Relaxed crystal structures

Li2CdGeSe4 (I-42m), relaxed in r2SCAN+rVV10:
{"group": "I-42m", "cell": {"a": 5.781, "c": 11.529}, "sites": [["Cd", "2a", 0, 0, 0], ["Ge", "2b", 0, 0, 0.5], ["Li", "4d", 0, 0.5, 0.25], ["Se", "8i", 0.2727, 0.2727, 0.1266]]}

LiCuCdSiSe4 (I-4), relaxed in r2SCAN+rVV10:
{"group": "I-4", "cell": {"a": 5.736, "c": 11.036}, "sites": [["Cd", "2a", 0, 0, 0], ["Si", "2b", 0, 0, 0.5], ["Cu", "2c", 0, 0.5, 0.25], ["Li", "2d", 0, 0.5, 0.75], ["Se", "8g", 0.2721, 0.284, 0.1282]]}

Cu2CdSiSe2S2 (Pmn21), relaxed in r2SCAN+rVV10:
{"group": "Pmn2_1", "cell": {"a": 7.747, "b": 6.603, "c": 6.394}, "sites": [["Cu", "4b", 0.2514, 0.3429, 0.007], ["Cd", "2a", 0, 0.8381, 0.9788], ["Si", "2a", 0, 0.1864, 0.4783], ["Se", "2a", 0, 0.8506, 0.3909], ["Se", "2a", 0, 0.2097, 0.8352], ["S", "4b", 0.2225, 0.3434, 0.3589]]}

LiCuCdSiSe2S2 (C2), relaxed in r2SCAN+rVV10:
{"group": "I2", "cell": {"a": 5.586, "b": 10.73, "c": 5.612, "beta": 90.95}, "sites": [["Cd", "2a", 0, 0, 0], ["Si", "2a", 0, 0.5006, 0], ["Cu", "2b", 0, 0.2323, 0.5], ["Li", "2b", 0, 0.7332, 0.5], ["S", "4c", 0.2754, 0.1222, 0.2908], ["Se", "4c", 0.2821, 0.8677, 0.7274]]}

LiCuCdSiSe2S2 (Pc), relaxed in r2SCAN+rVV10:
{"group": "Pn", "cell": {"a": 7.746, "b": 6.733, "c": 6.466, "beta": 89.39}, "sites": [["Cu", "2a", 0.251, 0.3405, 0.005], ["Li", "2a", 0.7438, 0.3457, 0.0037], ["Cd", "2a", 0.0032, 0.8445, 0.9787], ["Si", "2a", 0.001, 0.1851, 0.4796], ["Se", "2a", 0.9948, 0.859, 0.3874], ["Se", "2a", 0.003, 0.2072, 0.8315], ["S", "2a", 0.225, 0.3307, 0.3548], ["S", "2a", 0.7799, 0.3452, 0.3716]]}

LiCuCdSiSe2S2 (C2), relaxed in r2SCAN+rVV10:
{"group": "I2", "cell": {"a": 5.723, "b": 10.484, "c": 5.685, "beta": 90.51}, "sites": [["Cd", "2a", 0, 0, 0], ["Cu", "2a", 0, 0.5132, 0], ["Si", "2b", 0, 0.2437, 0.5], ["Li", "2b", 0, 0.7312, 0.5], ["S", "4c", 0.236, 0.1315, 0.2949], ["Se", "4c", 0.2857, 0.865, 0.7449]]}

LiCuCdSiSe4 (I-4), relaxed in r2SCAN+rVV10:
{"group": "I-4", "cell": {"a": 5.847, "c": 10.781}, "sites": [["Cd", "2a", 0, 0, 0], ["Cu", "2b", 0, 0, 0.5], ["Si", "2c", 0, 0.5, 0.25], ["Li", "2d", 0, 0.5, 0.75], ["Se", "8g", 0.2468, 0.2878, 0.1323]]}

LiCuCdSiSe4 (I-4), relaxed in HSEsol:
{"group": "I-4", "cell": {"a": 5.835, "c": 10.727}, "sites": [["Cd", "2a", 0, 0, 0], ["Cu", "2b", 0, 0, 0.5], ["Si", "2c", 0, 0.5, 0.25], ["Li", "2d", 0, 0.5, 0.75], ["Se", "8g", 0.2441, 0.2871, 0.1324]]}

LiCuCdSiSe4 (I-4), relaxed in HSEsol:
{"group": "I-4", "cell": {"a": 5.69, "c": 11.114}, "sites": [["Cd", "2a", 0, 0, 0], ["Si", "2b", 0, 0, 0.5], ["Cu", "2c", 0, 0.5, 0.25], ["Li", "2d", 0, 0.5, 0.75], ["Se", "8g", 0.2724, 0.2831, 0.1267]]}

NaCuCdSiSe4 (I-4), relaxed in r2SCAN+rVV10:
{"group": "I-4", "cell": {"a": 6.247, "c": 9.946}, "sites": [["Cd", "2a", 0, 0, 0], ["Cu", "2b", 0, 0, 0.5], ["Si", "2c", 0, 0.5, 0.25], ["Na", "2d", 0, 0.5, 0.75], ["Se", "8g", 0.2299, 0.3024, 0.123]]}

LiCuCdSiSe4 (Pc), relaxed in r2SCAN+rVV10:
{"group": "Pn", "cell": {"a": 8.164, "b": 6.853, "c": 6.585, "beta": 90.13}, "sites": [["Cu", "2a", 0.252, 0.3195, 0.001], ["Cd", "2a", 0.7417, 0.3231, 0.996], ["Li", "2a", 0.0012, 0.8462, 0.9867], ["Si", "2a", -0.0029, 0.1776, 0.4928], ["Se", "2a", 0.979, 0.8658, 0.3714], ["Se", "2a", 0.0139, 0.183, 0.8393], ["Se", "2a", 0.2309, 0.3118, 0.3635], ["Se", "2a", 0.7655, 0.3425, 0.3975]]}

LiCuCdSiSe4 (P21/c), relaxed in r2SCAN+rVV10:
{"group": "P2_1/n", "cell": {"a": 8.37, "b": 13.861, "c": 6.566, "beta": 89.01}, "sites": [["Cu", "4e", 0.495, 0.1638, 0.3277], ["Cd", "4e", -0.0146, 0.1597, 0.321], ["Li", "4e", 0.7497, 0.424, 0.2024], ["Si", "4e", 0.2458, 0.409, 0.3208], ["Se", "4e", 0.0225, 0.3384, 0.1952], ["Se", "4e", 0.4753, 0.3302, 0.23], ["Se", "4e", 0.2572, 0.0642, 0.2931], ["Se", "4e", 0.7229, 0.0919, 0.1695]]}
